Relaxed structures from a DFT study of a free-standing (010) film of 4 cation layers cut from polar orthorhombic (Pmn21) HfO2; indexed on a 3.4 × 5.1 × 3.8 Å cell, bare

They can include metastable forms, forms that only their symmetry keeps from distorting, and reference structures, such as a clean host or a free molecule. Many lattices were held, and may come from another functional. Learned potentials proposed many of the starting structures, and made any amorphous part.

A film (8 Hf and 16 O atoms), relaxed in r2SCAN+rVV10:
24
Lattice="5.0933 0 0 -0.5388 5.0648 0 0 0 23.7" pbc="T T F"
O 1.161 1.265 7.013
O 3.438 3.797 7.013
Hf 0.018 0.002 8.03
Hf 2.295 2.535 8.03
O 3.703 1.269 8.862
O 0.887 3.801 8.862
O 1.137 1.287 9.631
O 3.414 3.819 9.631
Hf -0.247 2.531 10.493
Hf 2.03 5.064 10.493
O 3.312 1.621 11.462
O 0.496 4.153 11.462
O 0.766 1.621 12.238
O 3.043 4.154 12.238
Hf 2.3 2.532 13.207
Hf -0.516 5.064 13.207
O 3.684 1.288 14.069
O 0.868 3.82 14.069
O 1.158 1.27 14.838
O 3.435 3.803 14.838
Hf 2.566 0.004 15.67
Hf -0.25 2.536 15.67
O 3.709 1.266 16.687
O 0.893 3.799 16.687
